Relaxed structures: amorphous La61Nb39 oxide

A learned potential made each cell by melting and quenching, and DFT then relaxed it at 0 K.

A cell of the glass, with its volume free (La21Nb13O64), relaxed in r2SCAN+rVV10:
98
Lattice="11.4445 0 0 0 11.4445 0 0 0 11.4445" pbc="T T T"
O 3.833 8.539 0.294
O 11.41 1.31 0.435
Nb 9.601 1.431 0.748
O 2.071 3.234 0.656
Nb 3.853 3.998 0.937
O 3.996 11.175 0.944
La 11.412 4.419 1.014
O 1.442 10.242 0.953
O 5.283 5.303 1.129
La 7.672 4.396 1.187
Nb 5.146 9.625 1.222
O 6.277 8.006 1.26
O 7.609 1.863 1.608
La 2.092 0.918 1.741
O 4.533 2.494 1.804
O 9.415 11.343 2.002
O 10.786 8.517 2.145
La 8.152 8.812 2.209
O 9.947 2.947 2.323
O 9.615 5.91 2.3
La 2.169 8.512 2.332
O 6.507 10.745 2.281
O 1.01 6.349 2.43
O 3.317 4.624 2.861
O 4.354 9.123 2.965
Nb 7.732 0.719 3.204
O 0.795 3.686 3.262
O 7.102 4.817 3.334
Nb 10.716 6.963 3.304
La 5.377 6.366 3.52
O 3.146 0.679 3.782
O 0.387 0.947 3.781
Nb 10.873 2.528 3.939
Nb 1.937 5.28 4.089
O 6.849 8.057 4.055
O 1.179 9.461 4.107
O 6.34 1.422 4.22
La 10.525 10.409 4.208
O 8.124 10.511 4.191
O 9.061 1.577 4.272
La 4.231 2.601 4.396
O 9.696 8.066 4.465
O 3.089 6.652 4.574
La 5.68 10.247 4.732
O 0.203 6.056 4.822
La 7.661 3.748 5.297
O 5.305 4.435 5.384
O 2.292 4.177 5.547
La 2.296 10.933 5.542
O 10.49 3.251 5.616
O 8.839 5.534 6.048
O 3.973 9.359 6.069
O 4.472 0.782 6.223
La 7.953 7.66 6.157
O 0.007 11.034 6.342
O 5.557 7.142 6.469
La 10.943 5.077 6.921
La 3.857 5.538 6.949
O 6.67 9.633 6.87
Nb 4.994 8.62 7.569
O 2.144 0.788 7.715
O 7.215 3.291 7.677
Nb 11.335 0.422 8.032
Nb 4.133 0.861 8.063
O 4.012 2.997 8.054
O 1.574 5.882 8.12
O 9.492 0.379 8.205
O 11.373 2.32 8.436
O 9.03 7.975 8.393
O 4.37 10.449 8.449
O 3.732 7.635 8.585
O 5.403 5.248 8.786
Nb 5.81 3.445 8.926
O 9.543 5.234 8.876
O 5.816 1.3 8.98
O 6.234 8.314 9.098
La 9.04 2.712 9.151
La 7.691 10.083 9.268
O 0.442 10.785 9.444
La 2.036 2.816 9.612
Nb 1.41 6.33 9.94
Nb 9.152 6.806 9.891
O 3.333 0.959 10.057
O 0.59 4.599 10.239
La 2.818 10.075 10.225
O 1.354 8.203 10.256
O 6.956 3.249 10.425
La 5.264 6.85 10.619
O 8.725 0.705 10.73
O 4.416 3.389 10.684
O 10.854 6.776 10.795
O 7.731 6.124 10.89
O 2.878 5.777 10.971
O 8.841 8.732 10.97
O 6.127 10.353 11.083
La 10.995 9.434 11.276
La 5.687 1.186 11.435
O 9.515 3.28 11.368

A cell of the glass, with its volume free (La21Nb13O64), relaxed in r2SCAN+rVV10:
98
Lattice="11.4293 0 0 0 11.4293 0 0 0 11.4293" pbc="T T T"
O 3.345 5.383 0.018
O 10.043 8.145 0.122
O 7.044 9.452 0.232
O 3.646 2.558 0.321
O 1.068 3.888 0.727
La 2.799 0.129 0.771
O 8.952 5.254 0.838
O 7.208 2.814 0.904
O 1.196 9.691 0.995
O 0.545 0.937 1.073
La 5.206 4.279 1.224
O 5.524 6.784 1.417
La 2.961 7.276 1.512
La 8.779 10.102 1.606
O 0.77 6.586 1.971
O 8.038 7.413 2.223
O 8.893 0.676 2.74
Nb 8.585 5.428 2.695
O 3.059 10.81 2.776
La 11.076 2.047 2.868
Nb 6.12 7.813 2.918
O 6.555 9.615 2.943
O 6.888 4.813 3.031
O 4.826 2.83 3.15
O 9.42 3.776 3.074
O 4.296 8.081 3.441
La 7.349 2.421 3.49
O 3.103 5.247 3.513
La 1.094 9.58 3.471
O 9.757 9.135 3.782
O 0.148 0.068 4.046
La 0.654 5.517 3.973
O 9.671 6.254 4.017
O 1.486 3.127 4.146
La 4.68 10.655 4.325
Nb 3.487 3.354 4.396
O 6.885 7.171 4.594
O 6.609 0.586 4.767
O 1.32 7.619 4.761
Nb 8.729 7.909 4.816
La 9.241 11.206 5.051
O 3.394 1.687 5.293
O 10.101 1.918 5.306
La 3.592 6.752 5.528
O 2.335 10.21 5.512
O 4.315 4.322 5.776
O 7.961 9.262 5.872
La 1.161 1.017 5.995
O 4.704 8.906 6.012
O 7.095 2.851 6.057
O 9.721 7.389 6.315
O 1.676 5.461 6.41
Nb 6.432 1.13 6.651
O 10.664 10.54 6.765
O 4.905 11.321 6.795
La 0.327 8.522 6.93
O 10.227 4.826 7.071
O 8.095 0.528 7.214
Nb 3.401 9.912 7.171
La 9.442 2.651 7.33
O 0.581 2.951 7.429
O 7.586 5.92 7.462
O 2.53 8.198 7.503
O 4.73 6.477 7.64
La 6.438 8.251 7.564
Nb 0.632 4.78 7.74
La 5.728 4.385 7.778
O 2.338 11.35 7.865
O 5.632 2.082 8.08
Nb 9.294 6.344 8.156
O 11.269 6.649 8.414
O 4.309 9.493 8.811
La 9.265 10.519 8.825
O 8.718 8.015 8.852
O 10.383 1.171 9.034
La 3.769 1.341 9.041
O 6.813 10.171 9.051
O 3.582 3.665 9.197
O 0.137 9.544 9.239
O 7.917 2.862 9.321
La 3.514 7.219 9.489
O 1.164 4.742 9.594
O 9.198 5.323 9.771
O 5.842 7.747 9.877
O 1.493 1.816 10.224
Nb 5.564 9.757 10.478
O 6.63 4.888 10.739
O 4.777 0.036 10.778
Nb 11.11 1.361 10.783
O 1.346 7.513 10.8
Nb 2.447 3.723 10.866
Nb 8.111 3.664 10.92
Nb 0.182 8.987 10.99
La 7.632 7.103 11.125
O 10.221 10.965 11.123
O 10.011 2.788 11.324
La 11.232 5.681 11.383
O 3.974 8.917 11.415

A cell of the glass, with its volume free (La22Nb14O68), relaxed in r2SCAN+rVV10:
104
Lattice="11.6334 0 0 0 11.6334 0 0 0 11.6334" pbc="T T T"
O 4.115 7.63 0.177
O 10.463 0.273 0.286
O 3.071 3.025 0.332
O 1.735 9.072 0.326
Nb 7.144 5.767 0.575
O 11.086 3.461 0.68
O 8.568 4.619 0.651
O 1.435 5.177 0.724
Nb 9.496 10.427 0.722
La 3.712 5.471 0.945
O 1.193 1.613 1.213
O 7.376 7.566 1.154
Nb 3.349 9.114 1.307
O 5.34 9.534 1.292
O 3.173 11.12 1.273
La 5.943 0.194 1.571
La 9.316 2.089 1.587
O 10.787 6.874 1.736
O 8.392 11.281 1.985
O 6.037 5.459 2.115
O 2.544 7.359 2.142
O 10.545 9.525 2.072
Nb 2.735 1.826 2.325
O 4.62 2.052 2.331
O 7.346 1.926 2.8
La 11.628 4.933 2.762
O 2.159 3.427 3.102
Nb 10.184 7.95 3.212
La 6.213 8.388 3.252
O 3.492 9.259 3.35
O 10.511 1.079 3.524
O 9.825 3.582 3.454
La 6.088 3.628 3.663
O 6.063 10.768 3.7
O 2.482 0.677 3.761
O 8.491 8.529 3.88
Nb 2.909 7.43 4.073
O 4.52 6.594 4.241
O 1.636 6.006 4.269
O 10.205 6.359 4.318
O 11.428 8.596 4.472
La 8 0.237 4.57
La 0.403 10.979 4.581
Nb 10.618 2.42 4.87
La 4.074 11.067 5.128
O 6.925 5.212 5.269
O 6.183 1.661 5.425
O 11.464 4.172 5.359
La 2.202 3.639 5.544
O 4.556 3.832 5.477
O 9.972 10.928 5.466
O 5.287 8.841 5.617
O 0.526 1.621 5.691
O 2.357 8.163 5.723
O 9.133 2.357 5.943
La 8.972 4.923 5.928
La 0.381 6.83 6.165
La 9.223 8.984 6.276
O 1.945 10.864 6.344
O 3.479 1.648 6.58
O 7.363 10.405 6.578
La 5.179 5.96 6.687
Nb 5.158 2.398 6.794
O 2.671 5.606 6.993
O 9.865 6.749 7.144
Nb 6.015 9.178 7.315
O 7.254 7.648 7.405
O 11.538 8.969 7.424
O 4.426 10.622 7.505
O 1.48 3.466 7.838
La 1.363 1.043 7.901
O 5.293 3.93 7.986
La 2.536 9.029 7.981
O 4.749 7.96 8.236
O 5.906 1.362 8.292
O 8.517 4.947 8.391
O 10.213 11.497 8.585
Nb 1.948 5.086 8.746
O 9.213 8.805 8.782
Nb 8.721 6.812 8.866
O 1.3 6.922 8.912
Nb 10.884 9.843 8.988
O 6.34 10.196 9.07
O 1.117 10.561 9.194
La 7.961 0.327 9.365
O 3.335 1.134 9.385
Nb 4.643 11.429 9.358
O 0.486 4.577 10.041
O 3.283 4.814 9.953
O 10.034 6.45 10.119
O 0.788 1.939 10.205
La 4.976 2.994 10.156
La 9.734 3.946 10.201
O 3.801 10.043 10.207
O 7.341 6.709 10.255
O 8.454 2.122 10.674
O 5.692 0.61 10.79
La 6.055 8.626 10.816
O 10.878 9.426 10.88
O 8.054 10.248 11.151
O 5.727 4.844 11.282
La 0.399 7.139 11.328
La 1.262 11.324 11.433
Nb 1.168 3.257 11.478
